Relaxed structures: Fm-3m PbF2(110) on Fm-3m SnF3(110)

2 cells of PbF2(110) on 1 of SnF3(110), with [001] along [1-10]; the film is strained by +4.2% and +4.2% in the plane and −4.4% along its normal. The learned potential PET-MAD placed the film on the substrate, for up to three pairs of terminations. DFT then relaxed up to 6 Å on each side of the interface, with the rest of the substrate held and the rest of the film rigid, and the same atoms of each slab alone.

The interface (72 F, 18 Pb and 12 Sn atoms), relaxed in r2SCAN+rVV10:
102
Lattice="6.1395 0 0 0 8.6826 0 0 0 48" pbc="T T F"
F 4.541 0.104 7.336
F 1.594 0.111 7.352
Sn 3.069 4.087 8.252
F 3.069 6.513 8.377
Sn 3.074 8.507 8.516
F 3.085 1.728 9.145
F 4.718 4.35 9.437
F 1.82 4.379 9.85
F 1.608 8.11 10.004
F 4.55 8.113 9.995
F 0.009 1.576 10.71
Sn 0.026 4.064 11.201
Sn 0.003 8.391 11.236
F 6.138 6.446 11.463
F 1.402 0 12.62
F 4.737 0 12.62
F 1.667 4.341 12.885
F 4.472 4.341 12.885
Sn 3.07 0 14.288
F 3.07 2.358 14.288
Sn 3.07 4.341 14.288
F 3.07 6.324 14.288
F 1.667 4.341 15.69
F 4.472 4.341 15.69
F 1.402 0 15.955
F 4.737 0 15.955
Sn 0 0 17.358
F 0 1.983 17.358
Sn 0 4.341 17.358
F 0 6.699 17.358
F 1.402 0 18.76
F 4.737 0 18.76
F 1.667 4.341 19.025
F 4.472 4.341 19.025
F 3.065 1.919 19.714
Sn 3.073 3.802 20.317
Sn 3.164 8.441 20.392
F 4.682 3.15 21.407
F 4.806 0.501 21.501
F 1.508 3.175 21.47
F 0.036 5.32 21.469
F 3.129 5.355 21.464
F 2.201 0.699 22.133
Sn 0.243 8.291 22.737
Sn 6.118 3.894 22.752
F 0.046 1.924 23.309
F 4.412 3.698 23.84
F 1.579 3.884 23.954
F 5.887 5.566 24.013
F 4.833 8.422 24.336
Pb 3.154 1.665 24.53
F 1.591 8.409 24.614
Pb 3.423 5.858 24.682
F 3.017 4.098 26.103
F 4.639 1.657 26.409
F 1.58 1.831 26.509
Pb 0.598 4.115 26.527
F 4.712 6.398 26.502
F 1.631 6.313 26.558
Pb 0.157 8.415 26.566
Pb 3.406 2.053 28.478
F 4.987 3.97 28.469
F 1.748 4.142 28.544
F 1.802 8.376 28.523
Pb 3.268 6.376 28.553
F 4.685 8.478 28.616
F 1.714 1.953 30.535
F 4.865 1.953 30.533
Pb 0.223 4.124 30.535
F 1.714 6.294 30.535
F 4.865 6.294 30.533
Pb 0.223 8.466 30.535
Pb 3.292 1.954 32.528
F 1.795 4.123 32.526
F 4.784 4.124 32.528
Pb 3.292 6.295 32.528
F 1.795 8.464 32.526
F 4.784 8.465 32.528
F 1.714 1.953 34.52
F 4.865 1.953 34.519
Pb 0.223 4.124 34.521
F 1.714 6.294 34.52
F 4.865 6.294 34.519
Pb 0.223 8.466 34.521
Pb 3.294 1.969 36.484
F 1.815 4.113 36.502
F 4.774 4.106 36.508
Pb 3.294 6.311 36.484
F 4.774 8.447 36.508
F 1.815 8.454 36.502
F 1.806 1.938 38.604
F 4.782 1.937 38.602
Pb 0.223 4.101 38.649
F 1.806 6.279 38.604
F 4.782 6.279 38.602
Pb 0.223 8.442 38.649
Pb 3.293 1.748 40.424
F 1.888 4.183 40.374
F 4.69 4.181 40.364
Pb 3.293 6.089 40.424
F 1.888 8.524 40.374
F 4.69 8.523 40.364

The strained slab of Fm-3m PbF2(110) alone (36 F and 18 Pb atoms), relaxed in r2SCAN+rVV10:
54
Lattice="6.1395 0 0 0 8.6826 0 0 0 28.8" pbc="T T F"
Pb 3.457 1.889 6.539
Pb 3.457 6.232 6.54
F 2.059 4.313 6.587
F 4.854 4.311 6.592
F 2.058 8.654 6.589
F 4.856 8.653 6.593
F 1.963 2.063 8.338
F 4.954 2.064 8.337
Pb 0.389 4.234 8.304
F 1.963 6.407 8.339
F 4.957 6.407 8.336
Pb 0.389 8.578 8.304
F 1.985 4.242 10.437
F 4.934 4.238 10.435
F 1.984 8.582 10.436
F 4.934 8.583 10.435
Pb 3.458 2.115 10.459
Pb 3.461 6.456 10.46
F 1.883 2.086 12.406
F 5.034 2.085 12.405
Pb 0.392 4.257 12.407
F 1.883 6.427 12.406
F 5.034 6.426 12.405
Pb 0.392 8.598 12.407
Pb 3.462 2.086 14.4
F 1.964 4.256 14.398
F 4.953 4.256 14.399
Pb 3.462 6.428 14.4
F 1.964 8.597 14.398
F 4.953 8.598 14.399
F 1.883 2.086 16.392
F 5.034 2.085 16.39
Pb 0.392 4.257 16.393
F 1.883 6.427 16.392
F 5.034 6.426 16.39
Pb 0.392 8.598 16.393
Pb 3.463 2.102 18.356
F 1.984 4.246 18.374
F 4.943 4.239 18.38
Pb 3.463 6.443 18.356
F 1.984 8.587 18.374
F 4.943 8.58 18.38
F 1.975 2.071 20.475
F 4.951 2.07 20.474
Pb 0.392 4.233 20.52
F 1.975 6.412 20.475
F 4.951 6.411 20.474
Pb 0.392 8.575 20.52
F 2.058 4.316 22.246
F 4.859 4.314 22.235
F 2.058 8.657 22.246
F 4.859 8.655 22.235
Pb 3.462 1.88 22.295
Pb 3.462 6.222 22.295
